Relaxed structures: P4/mmm FePt(001) on I4/mmm Pt2Si(112)

6 cells of FePt(001) on 2 of Pt2Si(112), with [100] along [1-10]; the film is strained by +2.1% and −0.4% in the plane and −1.0% along its normal. The learned potential PET-MAD placed the film on the substrate, for up to three pairs of terminations. DFT then relaxed up to 6 Å on each side of the interface, with the rest of the substrate held and the rest of the film rigid, and the same atoms of each slab alone.

The interface (24 Fe, 48 Pt and 12 Si atoms), relaxed in r2SCAN+rVV10:
84
Lattice="0 5.569 0 -8.1529 0 0 0 0 38.4" pbc="T T F"
Si -5.739 2.789 6.689
Si -1.663 2.789 6.689
Pt -7.777 1.43 6.803
Pt -3.7 1.43 6.803
Pt -7.776 4.143 6.806
Pt -3.699 4.143 6.806
Si -7.79 0.004 8.694
Si -3.714 0.004 8.694
Pt -5.748 1.387 8.76
Pt -1.672 1.387 8.76
Pt -5.749 4.186 8.763
Pt -1.672 4.186 8.763
Si -5.783 2.785 10.747
Si -1.706 2.785 10.747
Pt -7.819 1.393 10.754
Pt -3.742 1.393 10.754
Pt -7.819 4.177 10.754
Pt -3.743 4.177 10.754
Si -7.825 0 12.72
Si -3.748 0 12.792
Pt -5.764 1.391 12.758
Pt -1.734 1.391 12.756
Pt -5.765 4.178 12.757
Pt -1.734 4.178 12.756
Pt -7.831 1.423 14.661
Pt -7.831 4.145 14.66
Pt -3.757 1.389 14.829
Si -5.763 2.785 14.82
Si -1.748 2.785 14.814
Pt -3.757 4.183 14.826
Si -7.84 5.565 16.537
Si -3.762 0.003 16.837
Pt -1.615 1.404 16.845
Pt -5.907 4.171 16.848
Pt -1.62 4.171 16.842
Pt -5.912 1.404 16.851
Fe -7.833 2.776 18.59
Fe -7.83 0.041 18.808
Fe -5.091 0.01 18.927
Fe -2.421 0.01 18.927
Fe -5.057 2.792 18.867
Fe -2.451 2.792 18.867
Pt -6.487 1.419 20.637
Pt -1.022 1.419 20.636
Pt -6.489 4.175 20.626
Pt -1.02 4.176 20.626
Pt -3.755 1.409 20.675
Pt -3.755 4.18 20.675
Fe -7.831 0.011 22.464
Fe -5.136 0.012 22.473
Fe -2.373 0.012 22.473
Fe -7.832 2.798 22.487
Fe -5.124 2.798 22.487
Fe -2.386 2.798 22.487
Pt -6.472 1.405 24.302
Pt -3.755 1.405 24.302
Pt -1.037 1.405 24.302
Pt -6.472 4.189 24.302
Pt -3.755 4.189 24.302
Pt -1.037 4.189 24.302
Fe -7.831 0.013 26.139
Fe -5.114 0.013 26.139
Fe -2.396 0.013 26.139
Fe -7.831 2.797 26.139
Fe -5.114 2.797 26.139
Fe -2.396 2.797 26.139
Pt -6.472 1.405 27.976
Pt -3.755 1.405 27.976
Pt -1.037 1.405 27.976
Pt -6.472 4.189 27.976
Pt -3.755 4.189 27.976
Pt -1.037 4.189 27.976
Fe -7.831 0.013 29.812
Fe -5.114 0.013 29.812
Fe -2.396 0.013 29.812
Fe -7.831 2.797 29.812
Fe -5.114 2.797 29.812
Fe -2.396 2.797 29.812
Pt -6.472 1.405 31.649
Pt -3.755 1.405 31.649
Pt -1.037 1.405 31.649
Pt -6.472 4.189 31.649
Pt -3.755 4.189 31.649
Pt -1.037 4.189 31.649

The strained slab of P4/mmm FePt(001) alone (24 Fe and 24 Pt atoms), relaxed in r2SCAN+rVV10:
48
Lattice="0 5.569 0 -8.1529 0 0 0 0 25.92" pbc="T T F"
Fe -7.828 0.006 6.585
Fe -5.11 0.006 6.585
Fe -2.393 0.006 6.585
Fe -7.828 2.791 6.585
Fe -5.11 2.791 6.585
Fe -2.393 2.791 6.585
Pt -6.469 1.399 8.375
Pt -3.752 1.399 8.375
Pt -1.034 1.399 8.375
Pt -6.469 4.183 8.375
Pt -3.752 4.183 8.375
Pt -1.034 4.183 8.375
Fe -7.828 0.007 10.216
Fe -5.111 0.007 10.216
Fe -2.393 0.007 10.216
Fe -7.828 2.791 10.216
Fe -5.111 2.791 10.216
Fe -2.393 2.791 10.216
Pt -6.47 1.399 12.042
Pt -3.752 1.399 12.042
Pt -1.034 1.399 12.042
Pt -6.47 4.184 12.042
Pt -3.752 4.184 12.042
Pt -1.034 4.184 12.042
Fe -7.828 0.007 13.878
Fe -5.111 0.007 13.878
Fe -2.393 0.007 13.878
Fe -7.828 2.792 13.878
Fe -5.111 2.792 13.878
Fe -2.393 2.792 13.878
Pt -6.47 1.399 15.715
Pt -3.752 1.399 15.715
Pt -1.034 1.399 15.715
Pt -6.47 4.184 15.715
Pt -3.752 4.184 15.715
Pt -1.034 4.184 15.715
Fe -7.828 0.007 17.552
Fe -5.111 0.007 17.552
Fe -2.393 0.007 17.552
Fe -7.828 2.792 17.552
Fe -5.111 2.792 17.552
Fe -2.393 2.792 17.552
Pt -6.47 1.399 19.389
Pt -3.752 1.399 19.389
Pt -1.034 1.399 19.389
Pt -6.47 4.184 19.389
Pt -3.752 4.184 19.389
Pt -1.034 4.184 19.389
